Relaxed crystal structures

AuCrTiMoO6 (Pmmm), relaxed in r2SCAN+U:
{"group": "Pmmm", "cell": {"a": 3.05, "b": 6.423, "c": 6.593}, "sites": [["Au", "1a", 0, 0, 0], ["Cr", "1d", 0.5, 0, 0.5], ["Ti", "1f", 0.5, 0.5, 0], ["Mo", "1g", 0, 0.5, 0.5], ["O", "2m", 0, 0.3103, 0], ["O", "2n", 0, 0.2017, 0.5], ["O", "2t", 0.5, 0.5, 0.3028]]}

AuCrTiMoO6 (P1), relaxed in r2SCAN+U:
{"group": "P1", "cell": {"a": 5.262, "b": 5.357, "c": 6.321, "alpha": 80.14, "beta": 107.56, "gamma": 120.44}, "sites": [["Au", "1a", 0.5, 0, 0.5], ["Cr", "1a", 0.0001, 0.0055, -0.0002], ["Ti", "1a", 0.3334, 0.6502, 0.016], ["Mo", "1a", 0.6671, 0.3526, -0.012], ["O", "1a", 0.3944, -0.0027, 0.1665], ["O", "1a", 0.0526, 0.3315, 0.1562], ["O", "1a", 0.7182, 0.6836, 0.159], ["O", "1a", 0.6051, -0.0031, 0.8324], ["O", "1a", 0.9562, 0.6856, 0.8479], ["O", "1a", 0.2744, 0.3502, 0.8423]]}

AuCrTiMoO6 (Pmn21), relaxed in r2SCAN+U:
{"group": "Pmn2_1", "cell": {"a": 2.932, "b": 19.6, "c": 4.658}, "sites": [["Ti", "2a", 0, 0.0588, 0], ["O", "2a", 0, 0.9854, 0.6972], ["O", "2a", 0, 0.8968, 0.2965], ["Cr", "2a", 0, 0.8298, -0.0042], ["O", "2a", 0, 0.1335, 0.2886], ["O", "2a", 0, 0.2223, 0.7165], ["Mo", "2a", 0, 0.2853, -0.0113], ["O", "2a", 0, 0.7441, 0.7502], ["O", "2a", 0, 0.654, 0.4011], ["Au", "2a", 0, 0.5008, 0.2875]]}

AuCrTiMoO6 (P21/c), relaxed in r2SCAN+U:
{"group": "P2_1/c", "cell": {"a": 37.227, "b": 4.773, "c": 5.442, "beta": 96.22}, "sites": [["Au", "4e", 0.0389, 0.2498, 0.2793], ["Au", "4e", 0.0383, 0.7497, 0.5286], ["Cr", "4e", 0.4316, 0.0033, 0.7061], ["Cr", "4e", 0.4696, 0.5005, 0.6463], ["Ti", "4e", 0.2305, 0.5164, 0.0041], ["Ti", "4e", 0.2951, 0.0131, 0.237], ["Mo", "4e", 0.1572, 0.0138, 0.763], ["Mo", "4e", 0.3649, 0.0033, -0.0106], ["O", "4e", 0.1176, 0.1765, 0.6847], ["O", "4e", 0.1472, 0.7122, 0.5123], ["O", "4e", 0.1818, 0.1991, 0.4699], ["O", "4e", 0.2108, 0.6869, 0.2714], ["O", "4e", 0.249, 0.1845, 0.2163], ["O", "4e", 0.2767, 0.6831, 0.0256], ["O", "4e", 0.3142, 0.1874, -0.0354], ["O", "4e", 0.3447, 0.673, 0.7772], ["O", "4e", 0.3834, 0.163, 0.6894], ["O", "4e", 0.4191, 0.6548, 0.5281], ["O", "4e", 0.451, 0.1862, 0.427], ["O", "4e", 0.4811, 0.6518, 0.3202]]}
